Relaxed crystal structures

LaVOSe2 (C2/m), relaxed in r2SCAN+rVV10:
{"group": "C2/m", "cell": {"a": 11.694, "b": 3.875, "c": 8.456, "beta": 90.06}, "sites": [["La", "4i", 0.2311, 0, 0.6972], ["V", "2a", 0, 0, 0], ["V", "2d", 0, 0.5, 0.5], ["O", "4i", 0.1635, 0.5, 0.5573], ["Se", "4i", 0.1408, 0.5, 0.9645], ["Se", "4i", 0.0453, 0, 0.3004]]}

LaScOSe2 (C2/m), relaxed in r2SCAN+rVV10:
{"group": "C2/m", "cell": {"a": 12.085, "b": 3.936, "c": 8.707, "beta": 89.79}, "sites": [["La", "4i", 0.2314, 0, 0.6931], ["Sc", "2a", 0, 0, 0], ["Sc", "2d", 0, 0.5, 0.5], ["O", "4i", 0.166, 0.5, 0.5599], ["Se", "4i", 0.1435, 0.5, 0.9484], ["Se", "4i", 0.055, 0, 0.2999]]}

LaYOSe2 (P21/m), relaxed in r2SCAN+rVV10:
{"group": "P2_1/m", "cell": {"a": 8.522, "b": 4.033, "c": 7.313, "beta": 102.48}, "sites": [["La", "2e", 0.0856, 0.25, 0.2235], ["Y", "2e", 0.3042, 0.25, 0.8325], ["O", "2e", 0.0595, 0.25, 0.8838], ["Se", "2e", 0.648, 0.25, 0.8774], ["Se", "2e", 0.7937, 0.25, 0.4354]]}

LaScOS2 (P21/m), relaxed in r2SCAN+rVV10:
{"group": "P2_1/m", "cell": {"a": 7.957, "b": 3.815, "c": 7.011, "beta": 104.6}, "sites": [["La", "2e", 0.1059, 0.25, 0.2439], ["Sc", "2e", 0.3039, 0.25, 0.8437], ["O", "2e", 0.0621, 0.25, 0.8799], ["S", "2e", 0.6367, 0.25, 0.8828], ["S", "2e", 0.781, 0.25, 0.4111]]}

LaScOSe2 (P21/m), relaxed in r2SCAN+rVV10:
{"group": "P2_1/m", "cell": {"a": 8.219, "b": 3.925, "c": 7.206, "beta": 104.71}, "sites": [["La", "2e", 0.0961, 0.25, 0.2362], ["Sc", "2e", 0.2971, 0.25, 0.849], ["O", "2e", 0.0625, 0.25, 0.8837], ["Se", "2e", 0.6351, 0.25, 0.8723], ["Se", "2e", 0.7812, 0.25, 0.4139]]}

LaLuOSe2 (P21/m), relaxed in r2SCAN+rVV10:
{"group": "P2_1/m", "cell": {"a": 8.428, "b": 3.984, "c": 7.275, "beta": 103.73}, "sites": [["La", "2e", 0.0899, 0.25, 0.2287], ["Lu", "2e", 0.3021, 0.25, 0.8407], ["O", "2e", 0.0597, 0.25, 0.8841], ["Se", "2e", 0.6419, 0.25, 0.8733], ["Se", "2e", 0.7888, 0.25, 0.4257]]}

LaScOSe2 (Pnma), relaxed in r2SCAN+rVV10:
{"group": "Pnma", "cell": {"a": 15.546, "b": 3.937, "c": 7.053}, "sites": [["La", "4c", 0.0497, 0.25, 0.2089], ["Sc", "4c", 0.155, 0.25, 0.7626], ["O", "4c", 0.0352, 0.25, 0.8658], ["Se", "4c", 0.3074, 0.25, 0.5264], ["Se", "4c", 0.893, 0.25, 0.4731]]}

LaScOSe2 (Pnma), relaxed in r2SCAN+rVV10:
{"group": "Pnma", "cell": {"a": 8.843, "b": 3.941, "c": 11.987}, "sites": [["La", "4c", 0.9523, 0.25, 0.8591], ["Sc", "4c", 0.3217, 0.25, 0.9778], ["O", "4c", 0.1089, 0.25, 0.0367], ["Se", "4c", 0.7536, 0.25, 0.171], ["Se", "4c", 0.5988, 0.25, 0.8834]]}
